Relaxed surfaces of GeSnZr2TeSb (P4mm)

Miller indices refer to the conventional cell with roughly a = 4.0 Å, c = 17.5 Å. A slab's termination, or an adsorbate's site, needn't be the most stable one. Unless it was free, the lattice is the bulk crystal's, which may come from another functional.

A (001) slab (2 Ge, 2 Sb, 2 Sn, 2 Te and 4 Zr atoms), relaxed in r2SCAN with the first 4 atoms held:
12
Lattice="3.9699 0 0 0 3.9699 0 0 0 30.359" pbc="T T F"
Zr 0 0 13.294
Sb 1.985 1.985 14.356
Sb 0 0 16.382
Zr 1.985 1.985 17.493
Te 0 0 7.408
Zr 1.985 1.985 8.584
Sn 1.985 0 10.934
Sn 0 1.985 10.934
Ge 1.985 0 19.618
Ge 0 1.985 19.618
Zr 0 0 21.756
Te 1.985 1.985 22.962

A (102) slab (6 Ge, 6 Sb, 6 Sn, 6 Te and 12 Zr atoms), relaxed in r2SCAN with the first 12 atoms held:
36
Lattice="3.9699 0 0 0 19.1904 0 0 0 24.97" pbc="T T F"
Te 1.985 0.495 11.114
Sb 1.985 10.303 11.211
Sn 1.985 6.363 11.6
Ge 1.985 15.917 11.582
Zr 1.985 3.378 12.424
Zr 1.985 13.158 12.508
Zr 0 17.867 12.468
Zr 0 8.514 12.578
Sn 0 5.542 13.407
Ge 0 15.095 13.389
Te 0 1.597 13.795
Sb 0 11.326 13.856
Te 1.985 2.2 7.399
Sn 1.985 7.804 7.529
Sb 1.985 12.078 7.847
Ge 1.985 17.496 8.102
Zr 0 0.452 8.873
Zr 1.985 4.902 8.912
Zr 0 10.101 9.003
Zr 1.985 14.873 9.028
Sn 0 7.151 9.547
Ge 0 16.847 9.714
Te 0 3.211 10.214
Sb 0 12.95 10.153
Te 1.985 18.097 14.674
Sb 1.985 8.618 14.917
Ge 1.985 14.328 15.259
Sn 1.985 4.556 15.42
Zr 0 16.339 15.896
Zr 1.985 11.605 16.021
Zr 1.985 1.562 16.123
Zr 0 6.787 16.121
Ge 0 13.728 16.87
Sb 0 9.576 17.228
Sn 0 3.843 17.42
Te 0 19.008 17.524

A (111) slab (8 Ge, 8 Sb, 8 Sn, 8 Te and 16 Zr atoms), relaxed in r2SCAN with the first 19 atoms held:
48
Lattice="5.6143 0 0 2.8072 17.6949 0 0 0 25.7044" pbc="T T F"
Sb 2.807 13.619 10.762
Zr 5.614 14.716 10.938
Sn 1.404 8.014 11.283
Sn 4.211 8.014 11.283
Zr 5.614 1.237 11.615
Te 2.807 2.319 11.789
Te 5.614 4.404 12.124
Zr 2.807 5.445 12.291
Ge 4.211 16.594 12.661
Ge 7.018 16.594 12.661
Zr 5.614 10.124 13.043
Sb 2.807 11.173 13.212
Sb 5.614 13.174 13.533
Zr 2.807 14.271 13.709
Sn 1.404 7.569 14.054
Sn 4.211 7.569 14.054
Zr 2.807 0.792 14.387
Te 5.614 1.873 14.561
Te 2.807 3.958 14.896
Sb 2.807 11.558 7.413
Zr 5.614 11.219 7.825
Sb 5.614 14.347 7.85
Sn 1.397 8.429 8.246
Sn 4.217 8.429 8.246
Zr 2.807 15.049 8.428
Te 5.614 2.657 8.771
Zr 2.807 1.659 9.144
Te 2.807 4.893 9.198
Zr 5.614 5.831 9.624
Ge 4.163 17.064 9.91
Ge 7.065 17.064 9.91
Zr 2.807 10.589 10.295
Sb 5.614 11.598 10.562
Zr 5.614 5.006 15.097
Ge 4.206 16.2 15.266
Ge 7.022 16.2 15.266
Zr 2.807 9.712 15.711
Sb 5.614 10.649 15.989
Zr 5.614 13.86 16.322
Sb 2.807 13.063 16.535
Zr 5.614 0.35 17.011
Sn 1.406 7.175 17.089
Sn 4.209 7.175 17.089
Te 2.807 1.311 17.5
Zr 2.807 4.533 17.574
Ge 4.164 15.706 17.75
Ge 7.064 15.706 17.75
Te 5.614 3.655 17.903

A (112) slab (8 Ge, 8 Sb, 8 Sn, 8 Te and 16 Zr atoms), relaxed in r2SCAN with the first 24 atoms held:
48
Lattice="5.6143 0 0 0 18.3508 0 0 0 24.3838" pbc="T T F"
Zr 2.807 1.193 10.173
Zr 0 10.621 10.254
Te 0 2.236 10.508
Sb 2.807 11.633 10.579
Sn 1.404 7.942 10.867
Sn 4.211 7.942 10.867
Ge 1.404 17.074 10.853
Ge 4.211 17.074 10.853
Te 2.807 4.246 11.154
Sb 0 13.562 11.199
Zr 0 5.25 11.476
Zr 2.807 14.619 11.539
Zr 0 0.334 12.845
Zr 2.807 9.763 12.926
Te 2.807 1.377 13.18
Sb 0 10.774 13.251
Sn 1.404 7.083 13.54
Sn 4.211 7.083 13.54
Ge 1.404 16.215 13.526
Ge 4.211 16.215 13.526
Te 0 3.388 13.826
Sb 2.807 12.703 13.871
Zr 2.807 4.392 14.149
Zr 0 13.761 14.211
Sb 0 11.8 7.472
Te 2.807 2.919 7.555
Zr 0 1.891 7.798
Zr 2.807 11.436 7.818
Sn 1.41 8.686 7.885
Sn 4.205 8.686 7.885
Ge 1.348 17.846 8.342
Ge 4.266 17.846 8.342
Te 0 5.114 8.354
Sb 2.807 14.473 8.516
Zr 2.807 5.99 8.899
Zr 0 15.401 9.014
Zr 2.807 17.932 15.423
Zr 0 8.998 15.521
Sb 2.807 9.818 15.913
Te 0 0.504 16.024
Ge 1.47 15.489 16
Ge 4.145 15.489 16
Sn 1.404 6.244 16.468
Sn 4.21 6.244 16.468
Zr 0 3.563 16.564
Zr 2.807 12.974 16.587
Te 2.807 2.643 16.748
Sb 0 12.095 16.749

A (110) slab (8 Ge, 8 Sb, 8 Sn, 8 Te and 16 Zr atoms), relaxed in r2SCAN with the first 20 atoms held:
48
Lattice="5.6143 0 0 0 17.4709 0 0 0 26.2287" pbc="T T F"
Zr 0 2.155 11.711
Te 2.807 3.251 11.711
Te 0 5.362 11.711
Zr 2.807 6.417 11.711
Zr 0 11.156 11.711
Sb 2.807 12.219 11.711
Sb 0 14.245 11.711
Zr 2.807 15.356 11.711
Ge 1.404 0.012 13.114
Ge 4.211 0.012 13.114
Sn 1.404 8.793 13.114
Sn 4.211 8.793 13.114
Zr 2.807 2.155 14.518
Te 0 3.251 14.518
Te 2.807 5.362 14.518
Zr 0 6.417 14.518
Zr 2.807 11.156 14.518
Sb 0 12.219 14.518
Sb 2.807 14.245 14.518
Zr 0 15.356 14.518
Sn 0.835 9.09 7.473
Ge 1.845 17.196 8.047
Te 0.019 3.106 8.676
Te 2.832 5.425 8.685
Sb 5.453 11.93 8.706
Sb 2.892 14.53 8.704
Zr 0.023 6.357 9.046
Zr 2.643 11.234 9.036
Zr 2.848 2.135 9.136
Zr 0.072 15.315 9.106
Sn 4.22 8.793 10.066
Sn 1.437 8.732 10.252
Ge 4.258 0.011 10.381
Ge 1.315 0.043 10.473
Ge 1.451 0.011 15.848
Ge 4.122 0.043 15.756
Sn 4.245 8.732 15.977
Sn 1.413 8.793 16.163
Zr 0.041 2.135 17.093
Zr 2.879 15.315 17.123
Zr 2.831 6.357 17.183
Zr 5.45 11.234 17.193
Te 0.025 5.425 17.543
Sb 2.646 11.93 17.522
Sb 0.085 14.53 17.524
Te 2.826 3.106 17.553
Ge 4.652 17.196 18.181
Sn 3.642 9.09 18.756

A (113) slab (10 Ge, 10 Sb, 10 Sn, 10 Te and 20 Zr atoms), relaxed in r2SCAN with the first 24 atoms held:
60
Lattice="5.6143 0 0 2.8072 19.3947 0 0 0 26.9383" pbc="T T F"
Zr 5.614 17.679 11.178
Sb 2.807 11.613 11.37
Ge 4.211 15.14 11.512
Ge 7.018 15.14 11.512
Te 2.807 18.666 11.653
Zr 5.614 12.614 11.852
Te 2.807 1.174 12.57
Zr 5.614 7.612 12.557
Sn 1.404 4.874 12.796
Sn 4.211 4.874 12.796
Zr 5.614 2.124 13.028
Sb 2.807 8.569 13.019
Zr 2.807 16.46 13.706
Sb 5.614 10.394 13.898
Ge 4.211 13.921 14.04
Ge 7.018 13.921 14.04
Te 5.614 17.447 14.182
Zr 2.807 11.395 14.381
Zr 2.807 6.393 15.086
Te 2.807 19.349 15.099
Sn 1.404 3.655 15.324
Sn 4.211 3.655 15.324
Sb 5.614 7.35 15.547
Zr 2.807 0.905 15.557
Sn 1.402 7.395 7.336
Sn 4.212 7.395 7.336
Te 2.807 3.863 7.418
Sb 2.807 10.555 7.523
Zr 5.614 10.138 7.81
Zr 5.614 4.618 8.07
Te 2.807 0.256 8.826
Sb 5.614 12.997 8.83
Zr 2.807 18.63 8.906
Ge 4.161 16.228 9.133
Ge 7.068 16.228 9.133
Zr 2.807 13.732 9.443
Te 5.614 2.374 9.911
Zr 2.807 8.88 10.041
Sn 1.404 6.195 10.145
Sn 4.21 6.195 10.145
Zr 2.807 3.36 10.4
Sb 5.614 9.741 10.56
Sb 2.807 9.198 16.276
Zr 5.614 15.269 16.276
Ge 4.23 12.73 16.459
Ge 6.999 12.73 16.459
Te 2.807 16.301 16.802
Zr 5.614 10.179 16.856
Zr 5.614 5.299 17.545
Zr 2.807 19.241 17.862
Te 5.614 18.383 17.961
Sn 1.409 2.461 18.127
Sn 4.205 2.461 18.127
Sb 2.807 5.908 18.07
Zr 2.807 14.006 18.559
Ge 4.086 11.566 18.845
Ge 7.143 11.566 18.845
Zr 2.807 9.01 19.026
Sb 5.614 8.193 19.162
Te 5.614 14.851 19.25

A (110) slab (8 Ge, 8 Sb, 8 Sn, 8 Te and 16 Zr atoms), relaxed in r2SCAN with the first 24 atoms held:
48
Lattice="5.6143 0 0 0 17.4709 0 0 0 24.8251" pbc="T T F"
Zr 2.807 2.155 10.307
Te 0 3.251 10.307
Te 2.807 5.362 10.307
Zr 0 6.417 10.307
Zr 2.807 11.156 10.307
Sb 0 12.219 10.307
Sb 2.807 14.245 10.307
Zr 0 15.356 10.307
Ge 1.404 0.012 11.711
Ge 4.211 0.012 11.711
Sn 1.404 8.793 11.711
Sn 4.211 8.793 11.711
Zr 0 2.155 13.114
Te 2.807 3.251 13.114
Te 0 5.362 13.114
Zr 2.807 6.417 13.114
Zr 0 11.156 13.114
Sb 2.807 12.219 13.114
Sb 0 14.245 13.114
Zr 2.807 15.356 13.114
Ge 1.404 0.012 14.518
Ge 4.211 0.012 14.518
Sn 1.404 8.793 14.518
Sn 4.211 8.793 14.518
Te 2.807 3.051 7.244
Te 0 5.385 7.298
Sb 0 14.553 7.328
Sb 2.807 11.999 7.375
Zr 2.807 6.239 7.729
Zr 0 11.365 7.691
Zr 0 2.159 7.804
Zr 2.807 15.284 7.767
Sn 1.403 8.763 8.564
Sn 4.211 8.763 8.564
Ge 1.445 0.039 8.967
Ge 4.17 0.039 8.967
Zr 2.807 2.125 15.809
Zr 0 6.418 15.798
Zr 2.807 11.213 15.762
Zr 0 15.338 15.754
Te 0 3.186 16.108
Te 2.807 5.409 16.075
Sb 0 11.855 16.116
Sb 2.807 14.57 16.076
Ge 1.419 17.404 17.044
Ge 4.195 17.404 17.044
Sn 1.411 8.884 17.53
Sn 4.204 8.884 17.53

A (214) slab (14 Ge, 14 Sb, 14 Sn, 14 Te and 28 Zr atoms), relaxed in r2SCAN with the first 32 atoms held:
84
Lattice="8.8771 0 0 3.5508 18.8591 0 0 0 26.5412" pbc="T T F"
Zr 3.551 0.678 11.199
Ge 1.775 2.997 11.215
Sn 3.551 12.384 11.232
Zr 5.326 9.861 11.299
Ge 4.439 3.331 12.037
Zr 4.439 15.254 11.982
Zr 2.663 5.637 12.058
Sn 6.214 12.719 12.054
Te 7.102 16.566 12.407
Te 9.765 18.856 12.434
Sb 5.326 7 12.462
Sb 7.989 9.211 12.522
Zr 8.877 1.346 12.844
Ge 7.102 3.666 12.86
Zr 10.652 10.53 12.944
Sn 8.877 13.053 12.877
Zr 9.765 15.923 13.627
Ge 0.888 4 13.682
Zr 7.989 6.305 13.703
Sn 2.663 13.387 13.699
Te 2.663 0.666 14.079
Sb 1.775 7.669 14.107
Te 3.551 17.234 14.052
Sb 4.439 9.88 14.167
Zr 5.326 2.015 14.489
Ge 3.551 4.334 14.504
Sn 5.326 13.722 14.521
Zr 7.102 11.198 14.589
Ge 6.214 4.668 15.327
Zr 4.439 6.974 15.348
Sn 7.989 14.056 15.344
Zr 6.214 16.591 15.271
Te 11.576 16.93 7.423
Sn 10.583 11.286 7.499
Sb 1.379 6.955 7.564
Ge 8.902 1.756 8.195
Zr 3.47 8.714 8.277
Zr 5.158 18.255 8.288
Sn 4.387 11.55 8.492
Sb 6.286 8.428 8.842
Zr 2.766 14.094 8.797
Ge 2.499 2.038 8.861
Te 7.975 17.604 8.925
Zr 0.905 4.332 8.966
Te 5.427 15.187 9.041
Sb 3.522 5.676 9.156
Sn 7.11 11.707 9.222
Zr 7.09 0.017 9.629
Ge 5.374 2.424 9.712
Zr 8.945 9.169 9.663
Sn 9.78 12.093 10.2
Ge 7.933 2.67 10.442
Zr 7.946 14.655 10.424
Zr 6.18 5.017 10.53
Sb 8.827 6.361 10.837
Te 10.616 15.935 10.762
Te 4.397 18.151 10.927
Sb 2.675 8.554 10.959
Sb 7.113 8.362 15.614
Te 8.912 17.907 15.594
Te 8.023 1.286 15.715
Sb 9.801 10.563 15.808
Zr 1.813 2.61 16.029
Ge 8.87 4.927 16.135
Zr 3.617 11.784 16.209
Sn 10.692 14.44 16.325
Ge 2.577 5.217 16.753
Zr 9.697 7.611 16.881
Zr 11.562 17.303 16.941
Sn 4.475 14.771 17.341
Te 4.331 2.046 17.469
Sb 3.448 8.906 17.522
Sb 6.288 11.426 17.484
Te 5.366 18.516 17.55
Zr 7 3.222 17.606
Ge 5.442 5.49 17.637
Zr 8.883 12.517 17.756
Sn 7.213 15.169 17.987
Zr 6.198 8.099 18.25
Zr 8.207 18.007 18.264
Ge 7.869 5.773 18.398
Sb 8.39 9.826 18.939
Sn 9.923 15.371 18.986
Te 7.11 0.419 19.088

A (113) slab (10 Ge, 10 Sb, 10 Sn, 10 Te and 20 Zr atoms), relaxed in r2SCAN with the first 24 atoms held:
60
Lattice="5.6143 0 0 2.8072 19.3947 0 0 0 26.9655" pbc="T T F"
Te 2.807 3.612 11.421
Zr 5.614 10.05 11.408
Sn 1.404 7.312 11.647
Sn 4.211 7.312 11.647
Zr 5.614 4.562 11.879
Sb 2.807 11.007 11.87
Zr 2.807 18.898 12.557
Sb 5.614 12.832 12.749
Ge 4.211 16.358 12.891
Ge 7.018 16.358 12.891
Te 2.807 0.49 13.033
Zr 2.807 13.833 13.232
Zr 2.807 8.831 13.937
Te 5.614 2.393 13.95
Sn 1.404 6.093 14.175
Sn 4.211 6.093 14.175
Zr 2.807 3.343 14.408
Sb 5.614 9.788 14.398
Zr 5.614 17.679 15.086
Sb 2.807 11.613 15.278
Ge 4.211 15.14 15.42
Ge 7.018 15.14 15.42
Te 2.807 18.666 15.562
Zr 5.614 12.614 15.761
Sb 5.614 15.884 7.628
Te 2.807 2.764 7.762
Zr 5.614 1.702 7.877
Ge 4.274 18.68 8.05
Ge 6.955 18.68 8.05
Zr 2.807 16.235 8.408
Te 5.614 4.813 8.766
Sn 1.405 8.414 8.778
Sn 4.21 8.414 8.778
Sb 5.614 11.535 8.775
Zr 2.807 11.136 9.096
Zr 2.807 5.646 9.421
Zr 2.807 0.698 10.145
Sb 2.807 13.977 10.181
Ge 4.187 17.571 10.461
Ge 7.042 17.571 10.461
Te 5.614 1.708 10.627
Zr 5.614 15.069 10.682
Te 2.807 1.178 16.396
Zr 5.614 7.644 16.455
Sn 1.4 4.825 16.836
Sn 4.215 4.825 16.836
Sb 2.807 8.628 16.908
Zr 5.614 2.101 16.97
Zr 2.807 16.54 17.53
Ge 4.123 14.027 17.792
Ge 7.106 14.027 17.792
Zr 2.807 11.449 18.059
Te 5.614 17.409 18.23
Sb 5.614 10.451 18.483
Zr 2.807 6.525 18.871
Zr 2.807 0.972 19.156
Te 5.614 0.008 19.251
Sb 5.614 7.588 19.403
Sn 1.401 3.649 19.555
Sn 4.213 3.649 19.555

A (212) slab (12 Ge, 12 Sb, 12 Sn, 12 Te and 24 Zr atoms), relaxed in r2SCAN with the first 28 atoms held:
72
Lattice="8.8771 0 0 1.7754 17.828 0 0 0 25.019" pbc="T T F"
Te 8.877 13.634 10.53
Sb 3.551 4.576 10.56
Sb 6.214 6.738 11.026
Te 2.663 15.88 10.98
Ge 7.989 1.402 11.205
Sn 4.439 10.272 11.214
Zr 2.663 12.777 11.61
Zr 5.326 17.13 11.631
Zr 6.214 3.664 11.651
Zr 8.877 7.956 11.684
Ge 1.775 1.579 12.075
Sn 7.102 10.449 12.084
Sb 8.877 4.93 12.299
Te 5.326 13.988 12.27
Te 7.989 16.234 12.72
Sb 2.663 7.092 12.766
Ge 4.439 1.756 12.944
Sn 9.765 10.625 12.954
Zr 2.663 4.018 13.391
Zr 5.326 8.31 13.424
Zr 7.989 13.131 13.35
Zr 1.775 17.484 13.371
Ge 7.102 1.933 13.814
Sn 3.551 10.802 13.823
Sb 5.326 5.283 14.039
Te 1.775 14.341 14.01
Sb 7.989 7.445 14.506
Te 4.439 16.587 14.459
Te 9.842 15.261 7.337
Sb 4.992 5.66 7.375
Sn 2.278 9.554 7.4
Ge 6.176 0.86 8.091
Zr 9.927 12.31 8.32
Zr 7.036 7.321 8.442
Sn 5.138 9.745 8.357
Zr 3.415 16.408 8.418
Zr 4.448 2.951 8.453
Te 3.691 13.237 8.677
Ge 8.909 0.922 8.767
Sb 7.095 4.035 8.799
Sb 0.972 6.899 8.832
Sn 7.933 10.135 8.992
Te 6.214 15.619 9.019
Ge 2.605 1.041 9.458
Zr 3.589 7.534 9.893
Zr 8.887 16.763 9.887
Zr 6.169 12.46 9.978
Zr 0.887 3.346 10.062
Sn 1.752 10.11 10.23
Ge 5.322 1.193 10.457
Ge 0.85 2.056 14.514
Sn 6.244 11.065 14.789
Zr 7.162 17.772 14.972
Zr 7.906 4.417 15.12
Zr 1.797 8.604 15.057
Zr 4.474 13.53 15.156
Ge 3.604 2.132 15.489
Sn 8.969 11.172 15.91
Sb 1.726 5.441 16.031
Te 7.141 14.646 15.958
Ge 6.149 2.353 16.169
Sb 4.448 8.095 16.32
Te 9.673 17.096 16.367
Zr 1.683 0.329 16.541
Zr 4.408 4.555 16.565
Zr 9.963 13.99 16.639
Zr 7.109 8.942 16.714
Sn 2.771 11.53 16.798
Ge 0.464 2.843 16.886
Sn 5.53 11.374 17.582
Te 3.554 15.114 17.624
Sb 6.354 6.295 17.733

A (213) slab (12 Ge, 12 Sb, 12 Sn, 12 Te and 24 Zr atoms), relaxed in r2SCAN with the first 32 atoms held:
72
Lattice="8.8771 0 0 -1.7754 18.2647 0 0 0 25.7375" pbc="T T F"
Ge 7.102 2.836 10.733
Sn 6.214 11.925 10.747
Sb 7.989 8.389 10.896
Zr 4.439 14.456 10.903
Zr 1.775 9.664 11.436
Te 7.102 15.724 11.444
Ge 0.888 3.095 11.583
Sn 0 12.183 11.596
Te 0.888 18.003 11.678
Zr 7.989 5.388 11.811
Zr 5.326 1.045 12.207
Sb 1.775 6.71 12.336
Ge 3.551 3.353 12.432
Sn 2.663 12.442 12.445
Sb 4.439 8.907 12.595
Zr 0.888 14.974 12.601
Zr 7.102 10.182 13.134
Te 3.551 16.242 13.143
Ge 6.214 3.612 13.281
Sn 5.326 12.701 13.294
Te 7.989 0.256 13.376
Zr 4.439 5.906 13.51
Zr 1.775 1.563 13.906
Sb 7.102 7.228 14.035
Ge 0 3.871 14.13
Sn -0.888 12.96 14.143
Sb 0.888 9.425 14.293
Zr 6.214 15.492 14.299
Zr 3.551 10.7 14.832
Te 0 16.76 14.841
Ge 2.663 4.13 14.979
Sn 1.775 13.219 14.992
Sb 6.81 7.001 7.379
Sn 6.934 11.391 7.955
Te -0.82 17.036 8.146
Zr 0.012 8.736 8.303
Ge 8.002 2.407 8.408
Zr 6.157 4.461 8.741
Sn 0.834 11.538 8.829
Sb -0.041 5.449 8.935
Sb 2.729 8.018 9.001
Zr 3.404 0.017 9.077
Ge 1.764 2.376 9.207
Zr -0.788 14.039 9.316
Sn 3.592 11.693 9.579
Zr 5.379 9.118 9.705
Te 1.874 15.168 9.654
Te 4.43 17.558 9.747
Ge 4.369 2.604 9.912
Zr 2.63 4.973 10.251
Zr -0.002 0.526 10.499
Sb 5.294 6.27 10.751
Te 4.472 0.689 15.015
Zr 0.822 6.461 15.215
Zr 7.149 1.988 15.475
Ge 5.334 4.228 15.804
Sb 3.5 7.586 15.972
Sb 6.242 10.098 16.017
Zr 2.678 16.029 16.016
Sn 4.413 13.491 16.196
Ge 7.952 4.5 16.441
Zr -0.014 11.204 16.413
Zr 6.196 6.764 16.622
Te 5.361 17.213 16.763
Te 0.774 1.403 16.912
Sn 7.181 13.838 16.9
Zr 3.443 2.445 16.997
Ge 2.012 4.91 17.252
Zr -0.696 16.615 17.471
Sb -0.648 8.544 17.559
Sn 1.11 13.897 17.757
Te 1.782 17.86 18.329

A (210) slab (12 Ge, 12 Sb, 12 Sn, 12 Te and 24 Zr atoms), relaxed in r2SCAN with the first 24 atoms held:
72
Lattice="8.8771 0 0 0 17.4709 0 0 0 24.7648" pbc="T T F"
Zr 7.989 2.115 11.051
Sb 7.989 5.252 11.051
Sn 3.551 8.678 11.051
Zr 7.989 11.054 11.051
Te 7.989 14.22 11.051
Ge 3.551 17.459 11.051
Sb 1.775 3.226 11.939
Zr 1.775 6.314 11.939
Sn 6.214 8.678 11.939
Te 1.775 12.108 11.939
Zr 1.775 15.316 11.939
Ge 6.214 17.459 11.939
Zr 4.439 2.115 12.826
Sb 4.439 5.252 12.826
Sn 0 8.678 12.826
Zr 4.439 11.054 12.826
Te 4.439 14.22 12.826
Ge 0 17.459 12.826
Sb 7.102 3.226 13.714
Zr 7.102 6.314 13.714
Sn 2.663 8.678 13.714
Te 7.102 12.108 13.714
Zr 7.102 15.316 13.714
Ge 2.663 17.459 13.714
Sn 2.169 7.771 7.304
Te 6.294 14.386 7.31
Sb 6.585 4.872 7.426
Sn 4.401 9.452 7.468
Zr 6.347 11.482 7.819
Ge 1.579 0.01 7.899
Zr 6.122 1.981 7.943
Sb 8.779 2.91 8.16
Te 0.218 11.984 8.169
Zr 8.836 6.224 8.565
Zr 8.839 15.239 8.58
Ge 4.211 17.466 8.573
Sn 6.952 8.703 8.991
Sb 2.755 5.376 9.114
Te 2.687 14.213 9.134
Zr 2.571 2.192 9.4
Zr 2.687 11.092 9.413
Ge 7.139 17.381 9.41
Sn 0.876 8.738 9.94
Zr 5.284 15.302 10.128
Zr 5.366 6.286 10.17
Sb 5.298 3.257 10.266
Te 5.315 12.192 10.26
Ge 0.801 17.429 10.293
Sb 0.943 5.233 14.489
Te 0.913 14.142 14.493
Ge 5.35 17.398 14.502
Zr 0.845 2.129 14.568
Zr 0.937 11.068 14.662
Sn 5.355 8.725 14.778
Zr 3.571 15.312 15.286
Zr 3.663 6.259 15.395
Ge 7.89 17.453 15.414
Sb 3.49 3.037 15.608
Te 3.551 12.116 15.635
Sn 8.116 8.803 15.769
Zr 6.206 2.114 16.124
Zr 6.299 11.263 16.254
Ge 1.812 17.296 16.281
Sb 6.296 5.64 16.591
Te 6.06 14.423 16.609
Sn 2.014 8.524 16.794
Zr 8.814 15.289 16.797
Ge 4.231 0.37 16.851
Zr 0.139 6.199 16.949
Te 8.842 12.232 17.371
Sb 8.272 3.474 17.525
Sn 4.767 8.829 17.621
